Relaxed surfaces of RaNb2O6 (Fd-3m)

Miller indices refer to the conventional cell with roughly a = 10.4 Å. A slab's termination, or an adsorbate's site, needn't be the most stable one. Unless it was free, the lattice is the bulk crystal's, which may come from another functional.

A (531) slab (24 Nb, 72 O and 12 Ra atoms), relaxed in r2SCAN with the first 39 atoms held:
108
Lattice="12.6908 0 0 -2.1151 12.5133 0 0 0 26.3758" pbc="T T F"
O 2.58 3.418 11.41
O 7.635 1.762 11.463
Ra 6.345 7.508 11.559
O 10.111 11.598 11.709
Nb 6.345 3.218 11.778
O 0.465 7.351 11.848
Ra 4.23 11.441 11.997
O 10.111 3.017 12.146
O 5.056 4.674 12.093
O 9.75 0.34 12.392
O 11.401 5.38 12.478
O 2.94 8.606 12.531
Nb 3.173 4.827 12.654
Nb 9.518 4.827 12.654
Nb 8.461 11.083 12.654
O 3.405 1.047 12.777
O 7.635 4.273 12.83
O 9.286 9.313 12.916
O 1.29 4.979 13.215
O 8.925 6.636 13.161
Ra 0 10.726 13.311
O 5.881 2.302 13.46
Nb 0 6.435 13.53
O 6.81 10.569 13.599
Ra 0 2.145 13.749
O -1.29 7.891 13.845
O 3.766 6.235 13.898
O 3.405 3.558 14.143
O 5.056 8.598 14.229
O 9.286 11.824 14.283
Nb 4.23 1.788 14.405
Nb 3.173 8.044 14.405
Nb 9.518 8.044 14.405
O 9.75 4.264 14.528
O 1.29 7.49 14.581
O 5.056 0.018 14.667
O 2.58 9.854 14.913
O 7.635 8.197 14.966
Ra 8.461 1.43 15.062
O 4.299 7.606 7.811
O 7.562 5.123 7.854
O 2.793 10.463 8.081
O 5.859 10.255 8.212
O 0.2 0.919 8.301
Nb 4.232 9.268 8.466
O 10.43 5.312 8.75
Ra 6.627 1.328 8.799
Ra 4.619 5.037 8.843
O 3.357 2.562 9.022
O 9.192 11.123 8.991
Nb 8.717 4.66 9.142
O 9.214 2.786 9.297
Ra -0.434 3.403 9.256
O 1.557 8.532 9.314
Nb 7.509 10.401 9.33
O -0.564 10.903 9.268
O 7.912 8.622 9.418
Nb 1.274 10.66 9.445
O 8.851 0.027 9.73
Nb -2.051 12.384 9.721
O 1.933 12.357 9.787
O 6.741 3.882 10.007
O 4.252 9.047 10.301
O 11.399 1.239 10.385
Ra 10.443 7.716 10.481
O 1.517 0.783 10.687
Nb 3.206 1.744 10.66
O 8.763 5.654 10.809
Nb 9.517 1.444 10.86
O 5.132 1.915 10.921
O 2.977 6.273 10.951
Nb 2.067 7.926 11.024
O 1.476 10.157 11.235
O 7.206 10.381 11.167
O 2.348 0.908 15.121
O -0.52 5.689 15.152
Nb 6.359 9.64 15.337
Ra 7.08 5.461 15.359
O 10.063 9.577 15.507
O 4.947 10.976 15.736
O 9.762 6.624 15.83
O -0.032 0.794 16.115
O -0.403 3.388 16.136
Nb 3.081 11.259 16.237
Nb 9.425 11.465 16.162
O 4.172 2.474 16.288
Nb 10.843 4.977 16.347
O 3.304 7.421 16.319
O 7.745 10.585 16.307
O 1.033 11.214 16.496
Nb 1.826 0.062 16.743
O 6.939 2.973 16.699
Ra -0.423 8.349 16.755
O 10.394 0.468 16.945
O 5.882 8.57 16.975
O 10 3.382 17.195
O -1.683 11.169 17.249
Nb 11.459 2.093 17.298
O 5.598 0.255 17.437
Nb 5.5 2.175 17.554
O 11.565 5.827 17.744
Nb 4.156 8.326 17.716
O 3.199 9.974 17.724
O 2.356 1.09 18.079
Ra 2.135 3.655 18.138
O -0.292 2.278 18.776
O 4.777 3.077 18.908
O 4.019 7.318 19.131

A (531) slab (24 Nb, 72 O and 12 Ra atoms), relaxed in r2SCAN with the first 41 atoms held:
108
Lattice="12.6908 0 0 -2.1151 12.5133 0 0 0 26.1835" pbc="T T F"
O 7.635 3.907 11.078
O -0.825 7.133 11.132
O 0.825 12.173 11.217
O 5.52 7.84 11.516
O 0.465 9.496 11.463
Ra 6.345 1.073 11.612
O 10.111 5.162 11.762
Nb 4.23 9.296 11.831
O 0.465 0.916 11.901
Ra 4.23 5.005 12.05
O 2.94 10.752 12.146
O 7.996 9.095 12.2
O 7.635 6.418 12.445
O 9.286 11.458 12.531
O 2.94 2.171 12.584
Nb 8.461 4.648 12.707
Nb 1.058 10.904 12.707
Nb 7.403 10.904 12.707
O 1.29 7.125 12.83
O 5.52 10.351 12.883
O 9.286 2.878 12.969
O 8.925 0.2 13.215
O -0.825 11.057 13.268
Ra 0 4.29 13.364
O 3.766 8.38 13.513
Nb 0 0 13.583
O 6.81 4.133 13.652
Ra 10.576 8.223 13.802
O 11.401 1.456 13.898
O 1.651 12.313 13.951
O 1.29 9.636 14.197
O 5.056 2.163 14.283
O 9.286 5.389 14.336
Nb 3.173 1.609 14.459
Nb 9.518 1.609 14.459
Nb 2.115 7.866 14.459
O 1.29 1.055 14.635
O 7.635 10.342 14.581
O 2.94 6.095 14.72
O 7.635 1.762 15.019
O 2.58 3.418 14.966
O 5.817 11.248 7.891
O 5.903 3.829 8.244
O 2.894 4.038 8.364
O 4.909 1.036 8.533
O 10.839 7.253 8.516
O 0.083 2.585 8.685
Nb 4.395 2.74 8.801
O 9.263 4.881 8.933
Ra 4.351 7.057 8.864
O 8.524 11.143 8.986
O 0.881 8.424 9.058
O 8.157 2.244 9.161
Nb 7.657 3.97 9.223
Ra 2.334 10.809 9.207
Nb 1.118 3.893 9.29
O 6.898 8.675 9.284
Nb 6.725 10.622 9.251
O 2.499 1.732 9.364
O -0.405 5.058 9.387
O 6.664 5.995 9.821
Nb 10.691 6.065 9.813
Ra 10.658 9.582 9.778
Ra 10.615 1.202 9.983
O 2.048 5.971 10.226
O 4.748 10.127 10.168
O 9.226 7.421 10.465
O 4.729 2.923 10.598
Nb 1.029 7.552 10.658
Nb 7.396 7.465 10.751
O 2.885 8.37 10.827
O 6.795 11.701 10.912
Nb 2.095 1.422 11.113
O 1.295 3.395 11.106
Ra 6.438 7.818 14.344
Ra 3.938 11.177 15.02
O 10.095 11.487 15.116
Nb 6.421 3.195 15.363
O 11.27 6.21 15.506
O 10.188 3.159 15.64
O 4.977 4.598 15.849
O 9.865 0.32 16.008
O 0.796 7.584 15.985
Nb 9.525 4.963 16.139
O 3.108 8.683 16.084
O 7.799 4.216 16.314
Nb 3.189 4.873 16.257
Nb 8.636 11.197 16.341
O 3.33 0.859 16.386
O 0.884 4.677 16.441
O 10.266 9.186 16.391
O 8.75 6.674 16.849
Ra -0.308 10.896 16.785
Ra 12.233 2.055 16.943
O 5.861 2.246 17.031
Nb -0.32 5.917 17.014
O 7.771 9.77 17.377
O 3.157 6.315 17.531
Nb 2.013 7.953 17.533
O 10.941 4.816 17.63
Nb 9.124 8.38 17.621
O 9.789 11.885 17.6
Nb 4.139 1.931 17.748
O 3.095 3.505 17.72
O 1.727 9.523 18.295
O 0.472 6.963 18.361
O 9.92 8.297 19.148
O 4.045 1.037 19.227

A (531) slab (24 Nb, 72 O and 12 Ra atoms), relaxed in r2SCAN with the first 39 atoms held:
108
Lattice="12.6908 0 0 -2.1151 12.5133 0 0 0 26.4822" pbc="T T F"
O 5.52 7.84 11.516
O 0.465 9.496 11.463
Ra 6.345 1.073 11.612
O 10.111 5.162 11.762
Nb 4.23 9.296 11.831
O 0.465 0.916 11.901
Ra 4.23 5.005 12.05
O 2.94 10.752 12.146
O 7.996 9.095 12.2
O 7.635 6.418 12.445
O 9.286 11.458 12.531
O 2.94 2.171 12.584
Nb 8.461 4.648 12.707
Nb 1.058 10.904 12.707
Nb 7.403 10.904 12.707
O 1.29 7.125 12.83
O 5.52 10.351 12.883
O 9.286 2.878 12.969
O 8.925 0.2 13.215
O -0.825 11.057 13.268
Ra 0 4.29 13.364
O 3.766 8.38 13.513
Nb 0 0 13.583
O 6.81 4.133 13.652
Ra 10.576 8.223 13.802
O 11.401 1.456 13.898
O 1.651 12.313 13.951
O 1.29 9.636 14.197
O 5.056 2.163 14.283
O 9.286 5.389 14.336
Nb 3.173 1.609 14.459
Nb 9.518 1.609 14.459
Nb 2.115 7.866 14.459
O 1.29 1.055 14.635
O 7.635 10.342 14.581
O 2.94 6.095 14.72
O 7.635 1.762 15.019
O 2.58 3.418 14.966
Ra 6.345 7.508 15.115
O 5.774 11.219 7.845
O 2.258 4.03 7.934
O 5.861 3.806 8.064
O -0.68 5.573 8.525
Nb 4.028 3.632 8.646
Ra 4.725 7.662 8.746
O 9.222 4.765 9.023
O 0.959 8.47 9.071
O 8.49 11.415 9.061
O 7.945 2.27 9.346
Nb 7.498 4.017 9.286
Nb 0.764 4.533 9.266
Nb 6.726 10.792 9.266
Ra 2.051 10.893 9.287
O 7.081 8.88 9.426
O 1.612 0.166 9.458
O 4.119 5.144 9.586
O 6.841 6.141 9.705
O 4.091 2.229 9.826
Nb 10.668 5.759 10.03
O 4.633 10.054 10.071
O 1.483 2.992 10.227
O 9.334 7.273 10.22
Ra 10.441 10.164 10.202
O 1.564 5.784 10.298
O 11.91 4.08 10.434
Ra 10.49 1.439 10.636
Nb 1.022 7.76 10.755
O 2.926 8.118 10.835
Nb 2.028 1.267 10.857
O -0.837 7.054 10.868
Nb 7.464 7.517 10.852
O 6.634 11.817 10.907
O 7.229 3.962 11.142
O 1.175 12.322 11.327
O 10.117 11.602 15.144
Nb 6.43 3.242 15.431
O 11.297 6.105 15.411
O 10.246 3.154 15.603
O 4.994 4.557 15.707
O 0.589 7.583 15.671
Ra 5.077 11.555 15.655
O 9.841 0.322 15.853
Nb 3.151 4.802 16.244
Nb 9.727 4.953 16.172
O 3.069 8.779 16.151
Ra -0.119 10.895 16.245
O 7.858 4.179 16.252
O 9.654 9.328 16.342
O 3.257 0.855 16.453
Nb 8.537 11.07 16.484
O 1.092 4.949 16.6
O 8.693 6.575 16.838
Ra 12.211 1.931 16.986
O 5.893 2.169 17.039
Nb -0.16 6.316 17.012
O 6.962 10.41 17.118
O 3.828 6.257 17.382
O 11.092 4.899 17.539
O 3.192 3.523 17.74
O 9.56 11.943 17.723
Nb 4.165 1.889 17.769
Nb 2.887 7.853 17.814
Nb 9.564 8.027 17.755
O 11.363 7.607 18.01
O 1.159 7.174 18.217
O 3.593 8.813 19.058
O 4.117 1.006 19.25
O 8.778 8.584 19.174

A (311) slab (16 Nb, 48 O and 8 Ra atoms), relaxed in r2SCAN with the first 28 atoms held:
72
Lattice="7.3271 0 0 -3.6635 12.1505 0 0 0 28.4171" pbc="T T F"
O 1.832 0.31 12.208
O -0.402 1.845 12.303
O 4.066 1.845 12.303
Ra 1.832 8.284 12.475
O 5.495 4.109 12.741
Nb 0 0 12.865
Nb 3.664 0 12.865
Nb -1.832 6.075 12.865
O -1.832 8.042 12.989
Ra 1.832 3.866 13.256
O -0.402 10.305 13.427
O 4.066 10.305 13.427
O 1.832 11.841 13.522
O -0.402 5.887 14.209
O 4.066 5.887 14.209
Nb -1.832 9.389 14.428
O 0.402 0.741 14.647
O 3.261 0.741 14.647
O 1.832 6.937 15.333
O -0.402 8.473 15.428
O 4.066 8.473 15.428
Ra 5.495 2.761 15.599
O -1.832 10.736 15.866
Nb 1.832 0.552 15.99
Nb 0 6.628 15.99
Nb 3.664 6.628 15.99
O 1.832 2.519 16.114
Ra 1.832 10.494 16.38
O 0.492 4.67 8.068
O 1.329 10.268 8.264
O 2.938 7.019 8.354
O 3.62 11.788 8.608
Nb 1.802 8.457 8.742
Ra 0.899 2.104 8.962
O 5.337 5.885 9.004
O 0.247 7.677 9.32
Nb -0.172 5.537 9.494
Nb 2.123 11.574 9.64
O 5.547 1.325 9.838
Nb 3.58 5.637 9.854
O 2.689 9.077 10.192
O -0.528 3.783 10.332
O 3.989 3.829 10.284
O 1.742 5.466 10.318
Ra -1.792 9.716 10.723
O 0.513 11.339 11.024
O 3.263 11.373 11.136
Nb 5.454 2.762 11.343
O 3.952 6.491 11.432
O -0.584 6.203 11.45
O 0.281 4.684 16.496
O -1.874 6.419 16.698
O 3.193 4.97 16.884
O 0.156 0.479 17.131
O 3.497 0.525 17.165
O 3.059 7.838 17.572
O 0.467 7.221 17.717
Nb 1.555 3.711 17.78
O 0.089 2.72 18.441
O 3.052 2.738 18.603
Ra -1.806 8.733 18.698
Nb -0.108 0.583 19.017
Ra 5.125 4.556 19.032
O 3.333 10.964 19.012
Nb 3.485 0.66 19.056
O 1.478 5.093 19.093
Nb 2.144 6.968 19.086
O -0.143 11.033 19.163
O 5.337 1.114 19.51
O 1.618 0.747 19.805
O 3.891 6.658 19.787
O 1.315 8.013 20.212

A (331) slab (20 Nb, 60 O and 10 Ra atoms), relaxed in r2SCAN with the first 32 atoms held:
90
Lattice="7.3271 0 0 3.6635 15.9689 0 0 0 27.806" pbc="T T F"
O 9.159 11.06 11.787
O 3.261 2.614 12.309
O 7.729 2.614 12.309
O 5.495 8.538 12.381
Ra 1.832 7.984 12.512
O 3.261 13.355 12.714
O 7.729 13.355 12.714
Nb 9.159 14.708 12.809
O 4.066 0.092 12.903
O 6.925 0.092 12.903
Ra 5.495 5.463 13.106
O 1.832 4.909 13.237
O 4.066 10.834 13.309
O 6.925 10.834 13.309
O 5.495 2.388 13.831
Nb 3.664 1.681 13.997
Nb 7.327 1.681 13.997
Nb 5.495 9.665 13.997
O 1.832 0.974 14.164
O 4.066 8.497 14.686
O 6.925 8.497 14.686
O 9.159 14.422 14.758
Ra 5.495 13.868 14.889
O 3.261 3.27 15.092
O 7.729 3.27 15.092
Nb 1.832 4.623 15.186
O 3.261 5.976 15.28
O 7.729 5.976 15.28
Ra 9.159 11.346 15.483
O 5.495 10.793 15.614
O 4.066 0.748 15.686
O 6.925 0.748 15.686
O 1.667 2.465 6.892
O 8.967 14.209 7.803
O 7.676 4.889 8.015
O 3.288 4.774 8.063
Nb 1.748 3.62 8.16
O 6.705 7.987 8.783
Ra 9.389 9.939 8.997
O 1.892 6.907 9.338
Nb 7.409 6.327 9.364
Nb 9.654 14.03 9.387
O 5.555 5.436 9.549
Nb 3.783 5.949 9.493
O 3.734 15.295 9.48
O 4.233 7.799 9.599
O 1.832 2.681 9.839
O 3.226 12.345 9.781
O 7.916 12.784 10.049
Ra 6.251 1.555 10.357
O 7.049 10.099 10.443
Nb 5.76 8.74 10.494
O 7.968 4.877 10.723
O 4.293 10.088 10.65
Ra 6.069 15.092 10.692
O 8.796 15.141 10.785
O 6.975 7.179 11.129
O 3.358 5.26 11.162
O 5.509 12.482 11.441
Nb 3.753 11.749 11.639
Nb 7.41 11.845 11.578
Nb 1.814 3.764 11.674
O 9.111 8.421 16.289
Nb 3.719 7.6 16.38
Nb 7.401 7.551 16.45
O 5.47 6.934 16.582
O 4.006 12.541 16.62
Nb 5.557 0.038 16.777
O 1.548 4.231 17.144
O 4.014 9.341 17.23
Ra 6.084 4.213 17.412
Nb 5.563 10.564 17.493
O 6.957 11.912 17.604
Ra 2.673 1.768 17.737
O 6.806 9.158 17.714
O 7.718 14.943 17.699
O 10.477 14.862 17.799
O 5.421 1.469 17.868
O 7.909 6.532 17.907
O 3.198 7.026 18.238
Nb 3.714 13.123 18.318
O 3.734 4.123 18.605
Nb 2.304 5.325 18.618
O 9.297 12.429 18.638
Nb 7.349 13.478 18.843
O 4.516 11.244 18.942
Ra 9.441 9.506 19.033
O 5.422 13.785 18.97
O 1.508 5.07 20.146
O 7.756 13.651 20.512

A (311) slab (32 Nb, 96 O and 16 Ra atoms), relaxed in r2SCAN with the first 62 atoms held:
144
Lattice="12.6908 0 0 4.2303 14.0302 0 0 0 28.4171" pbc="T T F"
O 8.228 3.259 11.989
O 10.343 10.274 11.989
O 9.054 0.676 12.084
O 10.343 4.954 12.084
O 11.169 7.692 12.084
O 12.459 11.97 12.084
Ra 3.173 0.957 12.256
Ra 5.288 7.972 12.256
O 12.923 5.67 12.522
O 15.038 12.685 12.522
Nb 7.403 1.594 12.646
Nb 2.115 5.102 12.646
Nb 8.461 5.102 12.646
Nb 9.518 8.609 12.646
Nb 4.23 12.117 12.646
Nb 10.576 12.117 12.646
O 3.998 4.534 12.77
O 6.113 11.549 12.77
Ra 11.633 2.232 13.037
Ra 13.748 9.247 13.037
O 5.752 2.512 13.208
O 6.578 5.249 13.208
O 7.868 9.527 13.208
O 8.693 12.265 13.208
O 8.693 6.945 13.303
O 10.808 13.96 13.303
O 1.522 3.788 13.99
O 2.347 6.525 13.99
O 3.637 10.803 13.99
O 4.463 13.54 13.99
Nb 5.288 4.145 14.209
Nb 7.403 11.16 14.209
O 8.228 1.766 14.428
O 9.054 4.503 14.428
O 10.343 8.781 14.428
O 11.169 11.518 14.428
O 1.883 1.346 15.114
O 3.998 8.361 15.114
O 3.998 3.041 15.209
O 4.823 5.778 15.209
O 6.113 10.056 15.209
O 6.938 12.794 15.209
Ra 11.633 6.059 15.38
Ra 13.748 13.074 15.38
O 6.578 3.756 15.647
O 8.693 10.772 15.647
Nb 2.115 3.189 15.771
Nb 8.461 3.189 15.771
Nb 3.173 6.696 15.771
Nb 4.23 10.204 15.771
Nb 10.576 10.204 15.771
Nb 5.288 13.711 15.771
O 10.343 2.621 15.895
O 12.459 9.636 15.895
Ra 5.288 0.319 16.161
Ra 7.403 7.334 16.161
O 12.098 0.599 16.333
O 12.923 3.336 16.333
O 14.213 7.614 16.333
O 15.038 10.351 16.333
O 2.347 5.032 16.428
O 4.463 12.047 16.428
O 3.721 6.883 8.158
O 6.931 6.088 8.272
O 9.937 12.511 8.313
O 6.57 1.505 8.367
O 5.821 13.421 8.483
O 14.226 5.192 8.627
Nb 5.514 7.417 8.63
O 7.277 8.464 8.752
O 3.706 11.965 8.804
O 4.783 9.243 9.133
O 2.997 3.018 9.189
O 14.807 8.836 9.154
Nb 5.954 0.034 9.345
O 13.012 1.776 9.279
Ra 8.951 2.028 9.399
Nb 14.753 6.855 9.358
Nb 4.378 13.838 9.426
O 10.17 6.522 9.488
Ra 11.59 10.7 9.503
Ra 7.588 11.692 9.495
Nb 1.309 3.44 9.556
Nb 8.346 6.965 9.553
Nb 3.251 10.362 9.614
O 12.38 13.434 9.72
O 10.841 0.049 9.935
O 4.207 0.335 9.893
Ra 5.469 3.789 9.977
O 12.953 7.127 10.015
O 12.17 4.434 10.13
O 5.377 6.656 10.24
O 14.201 11.252 10.203
O 7.866 5.652 10.804
O 6.639 1.361 10.925
O 8.603 8.263 10.913
O 10.132 12.617 10.891
Nb 11.616 6.003 10.969
Nb 13.732 13.034 10.988
O 2.677 6.39 11.06
O 4.932 13.449 11.176
O 1.655 3.484 11.415
O 3.832 10.459 11.397
O 8.859 4.847 17.02
O 11.036 11.821 17.002
O 7.759 1.857 17.241
Nb 11.65 2.272 17.429
O 10.014 8.916 17.357
Nb 13.766 9.303 17.448
O 2.559 2.689 17.526
O 4.088 7.043 17.504
O 6.051 13.945 17.493
O 4.825 9.654 17.613
O 11.18 4.054 18.214
O 7.314 8.65 18.177
O 13.212 10.872 18.287
O 12.428 8.179 18.402
Ra 7.222 11.517 18.44
O 4.253 0.94 18.524
O 10.31 1.227 18.482
O 13.002 1.872 18.697
Nb 9.44 4.944 18.803
Ra 5.103 3.614 18.922
Ra 13.792 4.606 18.914
Nb 4.345 8.341 18.864
O 15.212 8.784 18.929
Nb 11.382 11.866 18.861
Nb 8.313 1.468 18.991
Ra 16.43 13.278 19.018
Nb 2.507 1.242 19.072
Nb 10.629 8.45 19.059
O 12.37 13.53 19.138
O 9.694 12.288 19.229
O 7.908 6.063 19.284
O 10.574 6.47 19.263
O 8.985 3.341 19.613
O 5.414 6.842 19.665
Nb 7.177 7.889 19.788
O 11.155 10.113 19.79
O 6.87 1.885 19.934
O 6.121 13.8 20.05
O 2.753 2.795 20.104
O 5.76 9.218 20.145
O 8.97 8.423 20.259

A (210) slab (20 Nb, 60 O and 10 Ra atoms), relaxed in r2SCAN with the first 32 atoms held:
90
Lattice="10.362 0 0 -5.181 11.5851 0 0 0 27.5051" pbc="T T F"
O 1.295 0.07 11.76
Ra -1.295 6.372 12.015
O 1.864 6.372 12.015
O 5.907 6.372 12.015
O 6.476 1.088 12.269
O 3.886 0.325 12.524
Nb 5.181 4.634 12.594
Nb -2.591 10.427 12.594
O -3.886 8.943 12.664
O 3.886 8.18 12.919
Ra 1.295 2.896 13.173
O 4.455 2.896 13.173
O 8.498 2.896 13.173
O -1.295 9.198 13.428
O 1.295 8.434 13.682
Nb 5.181 1.159 13.753
O 3.886 5.468 13.823
Nb 2.591 6.951 13.753
O 6.476 4.704 14.077
O -3.317 11.006 14.332
O 0.726 11.006 14.332
Ra 3.886 11.006 14.332
O 1.295 5.722 14.586
O -1.295 4.959 14.841
Nb 7.772 3.476 14.911
Nb 0 9.268 14.911
O 6.476 1.992 14.981
O 3.886 1.229 15.236
O -0.726 7.53 15.49
O 3.317 7.53 15.49
Ra 6.476 7.53 15.49
O 9.067 2.247 15.745
O 7.095 1.105 6.749
O -1.05 2.91 8.016
Nb 8.098 1.375 8.127
O -1.31 9.776 8.124
O 3.409 5.143 8.55
O 3.981 11.497 8.65
Ra 5.954 5.496 9.139
O -3.652 10.591 9.182
Nb -2.286 8.881 9.333
O 1.277 6.979 9.426
Ra 3.76 0.694 9.463
O 1.13 1.604 9.455
O -1.762 7.138 9.532
O 6.955 1.721 9.6
Nb -0.077 3.066 9.675
O 6.21 8.159 9.798
Nb 2.502 5.772 9.991
Nb -4.982 11.398 10.096
O 1.212 4.186 10.383
O 3.819 7.265 10.369
O -1.492 3.929 10.632
O 9.463 1.584 10.875
Ra 1.694 9.049 10.868
O -1.615 9.762 10.866
O 4.399 10.044 11.007
O 3.971 4.681 11.161
O 6.48 3.77 11.326
Nb 5.181 8.108 11.424
Nb 7.676 2.378 11.457
Nb -0.063 5.688 16.104
O -1.34 10.005 16.138
O 1.295 1.349 16.298
Nb 2.779 0.08 16.416
Ra 3.995 3.876 16.398
O 6.948 4.478 16.534
O 1.383 9.413 16.464
O 4.506 9.539 16.498
O 0.752 4.033 16.705
Nb 2.681 8.164 17.148
O 1.34 6.897 17.429
Ra 6.664 0.72 17.507
Nb 0.148 2.341 17.539
O -1.282 5.751 17.575
O -3.636 10.53 17.654
O 3.859 0.606 17.753
O 4.368 6.784 17.949
O -3.331 7.713 17.903
O 9.518 0.405 18.078
Nb 4.954 10.254 18.164
Ra -0.853 8.411 18.282
Nb 7.448 4.325 18.35
O 8.818 3.102 18.496
O 6.052 3.171 18.532
O 3.088 9.333 18.601
O 1.193 2.36 18.907
Nb 5.767 7.216 19.069
O 6.761 5.688 19.679
O 5.475 8.949 19.727

A (210) slab (20 Nb, 60 O and 10 Ra atoms), relaxed in r2SCAN with the first 32 atoms held:
90
Lattice="10.362 0 0 -5.181 11.5851 0 0 0 27.2506" pbc="T T F"
O -1.295 9.198 11.69
O 1.295 8.434 11.944
Nb 5.181 1.159 12.015
Nb 2.591 6.951 12.015
O 3.886 5.468 12.085
O 6.476 4.704 12.34
O -3.317 11.006 12.594
O 0.726 11.006 12.594
Ra 3.886 11.006 12.594
O 1.295 5.722 12.848
O -1.295 4.959 13.103
O 6.476 1.992 13.244
Nb 7.772 3.476 13.173
Nb 0 9.268 13.173
O 3.886 1.229 13.498
O -0.726 7.53 13.753
O 3.317 7.53 13.753
Ra 6.476 7.53 13.753
O 9.067 2.247 14.007
Nb 2.591 0 14.332
O 1.295 1.483 14.261
Nb 0 5.793 14.332
O -1.295 10.102 14.402
O 1.295 9.338 14.657
O 0.726 4.055 14.911
Ra 3.886 4.055 14.911
O 7.045 4.055 14.911
O -3.886 10.356 15.165
O 3.886 9.593 15.42
Nb 0 2.317 15.49
Nb 2.591 8.11 15.49
O 1.295 6.626 15.561
O -0.057 0.834 7.248
O 1.388 5.369 7.533
O 6.371 7.863 8.027
O 7.088 1.532 8.096
O 3.565 7.349 8.291
Ra 4.414 1.875 8.622
Nb 2.589 5.81 8.725
O 4.307 9.894 8.71
Nb -5.139 11.582 8.748
Ra -2.201 6.027 8.802
O -1.164 3.582 9.062
O -1.449 9.54 9.102
O 3.752 4.404 9.248
Nb 5.13 8.165 9.256
O 1.835 0.127 9.355
Nb 7.907 2.321 9.517
O 6.504 3.799 9.639
Ra 1.26 9.988 9.698
O 9.343 0.87 10.073
O 5.697 6.394 10.155
O 1.635 6.178 10.313
O -4.07 9.212 10.53
Nb -2.394 10.241 10.47
O 6.551 1.081 10.623
O 4.043 0.174 10.754
Nb 5.248 4.661 10.872
O 3.708 8.1 10.993
O 4.518 2.866 11.293
Ra 0.591 3.523 11.28
O 8.391 2.87 11.5
Ra 6.79 1.045 15.739
O -1.34 5.879 15.862
O 9.602 0.52 16.039
O 3.513 1.05 16.054
O -1.4 3.167 16.623
O 6.189 5.959 16.615
O 3.823 7.059 16.555
Nb 7.747 4.711 16.746
Nb 5.181 10.529 16.686
Ra -1.086 8.788 16.81
O 1.255 2.313 16.999
O 1.623 8.671 17.315
O 6.081 3.195 17.375
O 3.485 4.498 17.415
O 5.966 8.554 17.565
Nb 2.875 0.89 17.781
O -3.881 11.356 17.813
Ra 0.715 4.762 17.872
Nb 5.122 6.96 17.9
O 3.845 10.439 18.144
O -1.216 11.105 18.164
O -1.981 5.185 18.369
Nb 4.73 3.767 18.487
Nb 2.687 9.111 18.83
O 3.641 2.269 19.023
O 5.334 5.379 19.231
O 3.767 7.587 19.204
O 1.673 9.595 20.142

A (310) slab (28 Nb, 84 O and 14 Ra atoms), relaxed in r2SCAN with the first 50 atoms held:
126
Lattice="10.362 0 0 0 16.3838 0 0 0 27.0288" pbc="T T F"
Nb 5.181 1.638 11.417
Nb 0 9.83 11.417
O 1.295 6.274 11.597
O 3.886 14.466 11.597
O 9.067 5.554 11.956
O 6.476 13.746 11.956
O 1.864 0 12.236
O 5.907 0 12.236
Ra 9.067 0 12.236
Nb 7.772 4.096 12.236
O 3.317 8.192 12.236
Ra 6.476 8.192 12.236
O 9.636 8.192 12.236
Nb 7.772 12.288 12.236
O 6.476 2.637 12.515
O 9.067 10.829 12.515
O 3.886 1.918 12.875
O 1.295 10.11 12.875
Nb 0 6.554 13.055
Nb 5.181 14.745 13.055
O 9.067 2.997 13.235
O 6.476 11.189 13.235
O 1.295 2.278 13.595
O 3.886 10.47 13.595
Nb 2.591 0.819 13.874
O 0.726 4.915 13.874
Ra 3.886 4.915 13.874
O 7.045 4.915 13.874
Nb 2.591 9.011 13.874
Ra 1.295 13.107 13.874
O 4.455 13.107 13.874
O 8.498 13.107 13.874
O 1.295 7.553 14.154
O 3.886 15.745 14.154
O 9.067 6.833 14.514
O 6.476 15.025 14.514
Nb 0 3.277 14.693
Nb 5.181 11.469 14.693
O 3.886 7.912 14.873
O 1.295 16.104 14.873
O 6.476 7.193 15.233
O 9.067 15.385 15.233
O 3.317 1.638 15.513
Ra 6.476 1.638 15.513
O 9.636 1.638 15.513
Nb 7.772 5.734 15.513
O 1.864 9.83 15.513
O 5.907 9.83 15.513
Ra 9.067 9.83 15.513
Nb 7.772 13.926 15.513
O 8.983 1.483 7.722
O 6.56 9.675 7.722
O 5.67 6.391 8.063
O 9.873 14.583 8.063
O 3.825 4.187 8.34
O 1.356 12.379 8.34
O 6.782 3.703 8.453
O 8.761 11.895 8.453
Nb 5.639 8.149 8.553
Nb 9.904 16.341 8.553
Nb 7.75 2.275 9.04
O 1.73 6.662 8.997
Nb 7.793 10.467 9.04
O 3.451 14.854 8.997
Nb 5.106 4.749 9.356
Nb 0.075 12.941 9.356
O 1.069 0.465 9.451
O 4.112 8.657 9.451
Ra 9.444 6.615 9.554
Ra 6.099 14.807 9.554
O 6.35 1.263 9.751
O 6.969 8.119 9.786
O 9.193 9.455 9.751
O 8.574 16.311 9.786
O 8.737 2.923 10.442
O 6.806 11.115 10.442
O 3.75 0.711 10.462
O 4.179 6.094 10.478
Nb 2.568 7.248 10.47
O 1.431 8.903 10.462
O 1.002 14.286 10.478
Nb 2.613 15.44 10.47
O 4.605 3.344 10.672
O 0.576 11.536 10.672
Ra 1.853 2.743 10.842
Ra 3.328 10.935 10.842
O 6.761 4.943 10.875
O 8.782 13.135 10.875
O 8.887 4.206 15.751
O 6.656 12.398 15.751
O 6.057 4.662 16.023
O 9.486 12.854 16.023
O 1.184 3.454 16.167
O 3.997 11.646 16.167
Nb 10.301 0.025 16.353
Nb 5.242 8.217 16.353
Ra 1.867 7.311 17.096
Ra 3.314 15.502 17.096
O 1.303 0.888 17.31
O 3.878 9.08 17.31
O 8.285 6.301 17.355
O 7.258 14.493 17.355
O 3.644 4.194 17.487
O 1.537 12.386 17.487
Nb 2.499 2.513 17.588
O 5.129 6.656 17.567
Nb 2.682 10.705 17.588
O 0.052 14.848 17.567
O 8.845 0.512 17.74
O 6.698 8.703 17.74
Nb 5.478 4.44 17.801
Nb 10.065 12.632 17.801
O 6.397 2.867 17.877
O 9.146 11.059 17.877
O 3.773 1.357 18.205
O 1.408 9.549 18.205
Ra 9.257 3.119 18.35
Ra 6.286 11.311 18.35
Nb 7.06 7.032 18.682
Nb 8.483 15.224 18.682
O 1.466 3.066 18.949
O 3.715 11.258 18.949
O 6.39 5.275 19.281
O 9.153 13.467 19.281
O 7.818 7.627 20.107
O 7.725 15.819 20.107
